Relaxed point defects in Zr3N4 (Pnma)

Each is one defect in a periodic cell, named by the atoms that it adds and removes. Nearby atoms may have rearranged, and its site needn't be the most stable one. Unless it was free, the lattice is the bulk crystal's, which may come from another functional.

One interstitial Ne atom (N48NeZr36), relaxed in r2SCAN with the lattice free:
85
Lattice="9.8136 0 0.0114 9.8136 9.8714 0.0114 19.6396 0 10.8714" pbc="T T T"
N 8.44 0.81 0.221
N 8.435 4.12 0.238
N 8.44 7.429 0.221
N 5.953 2.469 0.298
N 15.767 5.771 0.309
N 15.748 9.055 0.328
Zr 13.697 2.471 1.014
Zr 13.697 5.768 1.014
Zr 13.686 9.055 1.011
Zr 10.524 0.832 1.384
Zr 10.524 4.12 1.366
Zr 10.524 7.407 1.384
Zr 7.571 2.477 1.607
Zr 17.385 5.762 1.619
Zr 17.362 9.055 1.631
N 12.418 0.832 2.353
N 12.418 4.12 2.36
N 12.418 7.407 2.353
N 9.78 2.47 2.456
N 19.594 5.77 2.467
N 19.602 9.055 2.486
N 14.691 2.476 2.99
N 14.691 5.763 2.99
N 14.686 9.055 2.993
N 7.498 0.826 3.093
N 17.317 4.12 3.11
N 17.311 7.413 3.104
Zr 12.496 2.481 3.832
Zr 22.309 5.758 3.843
Zr 22.286 9.055 3.841
Zr 15.414 0.829 4.066
Zr 15.425 4.12 4.087
Zr 15.414 7.411 4.066
Zr 18.615 2.492 4.422
Zr 18.615 5.748 4.422
Zr 18.61 9.055 4.414
N 20.685 2.494 5.141
N 20.685 5.745 5.141
N 20.675 9.055 5.148
N 13.321 0.832 5.247
N 23.18 4.12 5.254
N 23.135 7.408 5.258
N 16.141 2.471 5.639
N 16.141 5.768 5.639
N 25.967 9.055 5.644
N 18.639 0.88 5.709
N 18.639 7.36 5.709
N 18.651 4.12 5.755
Zr 20.757 0.869 6.43
Zr 20.757 7.371 6.43
Zr 20.71 4.12 6.48
Zr 23.885 2.488 6.802
Zr 23.885 5.751 6.802
Zr 23.868 9.055 6.801
Zr 16.951 0.861 6.995
Zr 26.765 7.378 7.006
Zr 17.029 4.12 7.057
Ne 28.961 9.055 7.208
N 22 2.488 7.772
N 22 5.752 7.772
N 31.81 9.055 7.789
N 24.633 0.831 7.877
N 24.639 4.12 7.897
N 24.633 7.409 7.877
N 19.73 4.12 8.44
N 19.823 0.897 8.55
N 26.912 2.47 8.531
N 26.912 5.77 8.531
N 29.637 7.343 8.561
N 26.89 9.055 8.586
Zr 21.901 0.835 9.274
Zr 21.927 4.12 9.298
Zr 31.715 7.404 9.286
Zr 28.798 2.48 9.542
Zr 28.798 5.76 9.542
Zr 28.784 9.055 9.622
Zr 25.619 0.815 9.854
Zr 25.621 4.12 9.869
Zr 25.619 7.424 9.854
N 23.565 0.83 10.573
N 23.576 4.12 10.574
N 33.378 7.41 10.584
N 30.916 2.501 10.72
N 30.916 5.738 10.72
N 30.896 9.055 10.714
